Relaxed surfaces of SiC (P63mc)

Miller indices refer to the conventional cell with roughly a = 3.1 Å, c = 20.1 Å. A slab's termination, or an adsorbate's site, needn't be the most stable one. Unless it was free, the lattice is the bulk crystal's, which may come from another functional.

A (11-26) slab (64 C and 64 Si atoms), relaxed in r2SCAN with the first 46 atoms held:
128
Lattice="5.333 0 0 0 22.1542 0 0 0 24.9144" pbc="T T F"
C 1.778 7.299 10.446
C 0.889 18.376 10.446
Si 0 7.869 10.707
Si 2.666 18.946 10.707
C 0.889 4.373 10.797
C 1.778 15.45 10.797
C 1.778 1.436 11.144
Si 4.444 4.941 11.058
C 0.889 12.513 11.144
Si 3.555 16.018 11.058
Si 3.555 2.01 11.407
Si 4.444 13.087 11.407
C 0 9.586 11.495
C 2.666 20.663 11.495
C 4.444 6.657 11.845
Si 3.555 10.155 11.756
C 3.555 17.734 11.845
Si 4.444 21.232 11.756
Si 2.666 7.228 12.107
Si 0 18.305 12.107
C 3.555 3.731 12.196
C 4.444 14.808 12.196
C 4.444 0.794 12.543
Si 1.778 4.299 12.457
C 3.555 11.871 12.543
Si 0.889 15.377 12.457
Si 0.889 1.368 12.806
Si 1.778 12.445 12.806
C 2.666 8.944 12.894
C 0 20.021 12.894
C 1.778 6.015 13.244
Si 0.889 9.513 13.155
C 0.889 17.092 13.244
Si 1.778 20.591 13.155
Si 0 6.586 13.506
Si 2.666 17.663 13.506
C 0.889 3.089 13.596
C 1.778 14.166 13.596
C 1.778 0.152 13.942
Si 4.444 3.658 13.857
C 0.889 11.229 13.942
Si 3.555 14.735 13.857
Si 3.555 0.726 14.206
Si 4.444 11.803 14.206
C 0 8.302 14.293
C 2.666 19.379 14.293
C 4.381 4.034 7.151
C 3.213 13.738 7.195
Si 2.279 6.864 7.253
Si 0.753 3.952 7.397
C 2.825 12.324 7.384
Si 1.871 14.902 7.49
C 1.853 8.555 7.633
C 0.348 21.888 7.576
Si 1.693 0.882 7.817
Si 1.079 12.126 7.76
C 0.745 20.459 7.757
C 1.03 5.699 7.932
Si 4.41 5.865 8.026
C 1.803 16.626 7.957
Si 2.487 20.297 8.139
Si 0.231 9.048 8.156
C 1.759 2.666 8.284
C 0.716 13.808 8.361
Si 3.359 17.263 8.478
Si 3.547 3.297 8.564
C 0.043 10.834 8.601
Si 4.32 14.297 8.596
C 2.855 21.975 8.703
Si 3.59 11.503 8.89
Si 4.575 0.308 8.963
C 4.458 7.884 8.992
C 3.538 19.006 8.968
Si 2.725 8.542 9.276
C 4.44 16.076 9.327
Si 0.002 19.655 9.27
C 3.519 4.973 9.463
Si 0.888 16.66 9.607
C 4.459 2.055 9.697
Si 1.798 5.599 9.695
C 3.554 13.14 9.829
Si 0.87 2.646 10.012
C 2.701 10.255 10.043
Si 1.776 13.719 10.037
C 0.004 21.29 10.188
Si 0.925 10.796 10.366
Si 1.778 21.864 10.375
C 4.457 5.363 14.648
Si 3.57 8.89 14.572
C 3.529 16.436 14.613
Si 4.437 19.907 14.608
C 3.598 2.472 14.929
Si 2.68 5.952 14.883
Si 5.305 16.984 14.876
C 4.416 13.512 14.968
Si 0.855 14.086 15.213
Si 1.794 3.017 15.25
C 3.539 10.591 15.381
C 4.425 21.672 15.411
C 2.622 7.695 15.676
Si 1.753 11.135 15.693
C 0.03 18.687 15.721
Si 0.875 22.121 15.703
Si 0.856 8.282 16.012
C 0.877 15.787 15.974
Si 1.814 19.216 16.011
C 1.738 4.707 16.059
Si 0 5.316 16.392
C 1.749 12.893 16.408
Si 2.621 16.339 16.356
C 1.376 1.62 16.472
Si 4.102 2.512 16.717
Si 3.49 13.466 16.695
C 1.716 20.868 16.693
C 0.886 9.926 16.753
Si 3.189 21.773 16.834
Si 4.673 10.765 16.864
C 5.299 7.035 17.022
C 2.76 18.032 17.011
C 2.655 1.369 17.076
Si 3.563 7.216 17.201
C 3.528 15.136 17.344
Si 4.495 18.07 17.274
C 4.389 4.107 17.434
Si 2.882 5.019 17.472
Si 5.207 15.694 17.595
C 4.483 12.297 17.714
Si 0.612 13.302 17.828

A (11-26) slab (64 C and 64 Si atoms), relaxed in r2SCAN with the first 48 atoms held:
128
Lattice="5.333 0 0 0 22.1542 0 0 0 24.8288" pbc="T T F"
C 4.444 5.373 10.36
C 3.555 16.45 10.36
Si 2.666 5.944 10.622
Si 0 17.021 10.622
C 3.555 2.447 10.711
C 4.444 13.524 10.711
Si 1.778 3.016 10.972
Si 0.889 14.093 10.972
C 3.555 10.587 11.058
C 4.444 21.664 11.058
Si 0.889 0.084 11.321
Si 1.778 11.162 11.321
C 2.666 7.66 11.409
C 0 18.737 11.409
Si 0.889 8.23 11.67
Si 1.778 19.307 11.67
C 1.778 4.731 11.759
C 0.889 15.808 11.759
Si 0 5.302 12.021
Si 2.666 16.379 12.021
C 0.889 1.805 12.111
C 1.778 12.882 12.111
Si 4.444 2.374 12.372
Si 3.555 13.451 12.372
C 0.889 9.945 12.457
C 1.778 21.022 12.457
Si 4.444 10.52 12.721
Si 3.555 21.597 12.721
C 0 7.018 12.808
C 2.666 18.095 12.808
Si 3.555 7.588 13.07
Si 4.444 18.665 13.07
C 4.444 4.089 13.159
C 3.555 15.167 13.159
Si 2.666 4.66 13.42
Si 0 15.737 13.42
C 3.555 1.163 13.51
C 4.444 12.24 13.51
Si 1.778 1.732 13.771
Si 0.889 12.809 13.771
C 3.555 9.303 13.857
C 4.444 20.38 13.857
Si 1.778 9.878 14.12
Si 0.889 20.955 14.12
C 2.666 6.376 14.207
C 0 17.453 14.207
Si 0.889 6.946 14.469
Si 1.778 18.023 14.469
C 2.128 0.71 7.107
C 0.538 11.787 7.107
C 0.131 10.407 7.314
C 2.536 21.484 7.314
Si 3.47 1.896 7.383
Si 4.53 12.973 7.383
C 4.494 6.723 7.522
C 3.506 17.8 7.522
Si 3.71 10.206 7.67
Si 4.29 21.283 7.67
C 3.481 3.59 7.901
C 4.519 14.667 7.901
Si 2.909 7.183 8.025
Si 5.09 18.26 8.025
C 4.624 0.809 8.274
C 3.375 11.886 8.274
Si 1.933 4.29 8.38
Si 0.733 15.367 8.38
Si 1.018 1.302 8.516
C 2.673 8.948 8.531
Si 1.649 12.379 8.516
C 5.326 20.025 8.531
Si 0.901 9.578 8.827
Si 1.766 20.655 8.827
C 1.766 6.02 8.91
C 0.901 17.097 8.91
Si 5.294 6.588 9.114
Si 2.706 17.666 9.114
C 0.883 3.079 9.237
C 1.784 14.156 9.237
Si 4.438 3.668 9.533
Si 3.561 14.745 9.533
C 1.794 0.15 9.744
C 0.873 11.227 9.744
Si 3.566 0.726 9.961
C 0.03 8.315 9.953
Si 4.434 11.803 9.961
C 2.637 19.392 9.953
Si 3.59 8.871 10.279
Si 4.409 19.948 10.279
C 1.791 3.443 14.529
C 0.876 14.52 14.529
Si 0.012 4.013 14.796
Si 2.654 15.09 14.796
C 0.914 0.515 14.881
C 1.752 11.592 14.881
Si 4.476 1.094 15.129
Si 3.524 12.171 15.129
C 0.866 8.661 15.286
C 1.8 19.738 15.286
C 5.276 5.74 15.623
Si 4.417 9.201 15.611
C 2.724 16.817 15.623
Si 3.583 20.278 15.611
C 4.446 2.802 15.886
Si 3.497 6.327 15.943
C 3.554 13.879 15.886
Si 4.502 17.404 15.943
Si 2.708 3.377 16.266
C 4.416 10.972 16.321
Si 5.292 14.454 16.266
C 3.584 22.049 16.321
Si 1.844 0.469 16.606
Si 0.823 11.547 16.606
C 3.539 7.994 16.66
C 4.461 19.072 16.66
Si 1.999 8.836 16.77
Si 0.668 19.913 16.77
C 2.557 5.08 16.904
C 0.11 16.157 16.904
C 1.785 2.157 17.227
Si 0.821 5.129 17.171
C 0.882 13.234 17.227
Si 1.846 16.206 17.171
Si 0.109 2.719 17.509
Si 2.557 13.796 17.509
C 1.812 10.377 17.62
C 0.855 21.454 17.62
Si 4.724 0.298 17.736
Si 3.275 11.376 17.736
